Relaxed point defects in Ca5Ir3O12 (P-62m)

Each is one defect in a periodic cell, named by the atoms that it adds and removes. Nearby atoms may have rearranged, and its site needn't be the most stable one. Unless it was free, the lattice is the bulk crystal's, which may come from another functional.

One O vacancy (Ca15Ir9O35, net moment 5.2 μB), relaxed in r2SCAN:
59
Lattice="4.6963 -8.1342 0 4.6963 8.1342 0 0 0 9.615" pbc="T T T"
O 5.599 -6.526 0
Ca 3.353 -5.763 0
O 2.173 -3.744 0
Ca 4.672 -2.721 0
Ca 2.637 0 0
O 5.037 0.004 0
Ca 4.674 2.72 0
O 2.171 3.744 0
Ca 3.351 5.762 0
O 5.598 6.525 0
Ir 6.294 0 1.496
O 4.535 -4.505 1.604
Ir 1.556 -2.696 1.606
O 6.346 -1.931 1.554
O 3.215 -1.664 1.6
O 3.215 1.665 1.6
O 6.349 1.932 1.553
Ir 1.555 2.695 1.606
O 4.536 4.504 1.604
Ca 3.37 -5.836 3.198
O 6.859 -4.364 3.197
Ca 4.711 -2.702 3.203
O 0.94 -1.617 3.212
Ca 2.692 0 3.212
O 7.536 -0.002 3.179
O 0.941 1.616 3.212
Ca 4.711 2.701 3.203
O 6.861 4.364 3.197
Ca 3.368 5.834 3.199
O 5.058 0.005 3.27
Ir 6.258 -5.424 4.808
O 4.539 -4.51 4.808
O 6.362 -1.937 4.808
O 3.22 -1.693 4.808
Ir 6.287 0.002 4.808
O 3.22 1.693 4.808
O 6.365 1.941 4.808
O 4.539 4.509 4.808
Ir 6.258 5.423 4.808
O 5.058 0.005 6.345
Ca 3.37 -5.836 6.417
O 6.859 -4.364 6.418
Ca 4.711 -2.702 6.412
O 0.94 -1.617 6.403
Ca 2.692 0 6.403
O 7.536 -0.002 6.436
O 0.941 1.616 6.403
Ca 4.711 2.701 6.412
O 6.861 4.364 6.418
Ca 3.368 5.834 6.416
O 4.535 -4.505 8.011
Ir 1.556 -2.696 8.009
O 3.215 -1.664 8.015
O 3.215 1.665 8.015
Ir 1.555 2.695 8.009
O 4.536 4.504 8.011
O 6.346 -1.931 8.061
Ir 6.294 0 8.119
O 6.349 1.932 8.062
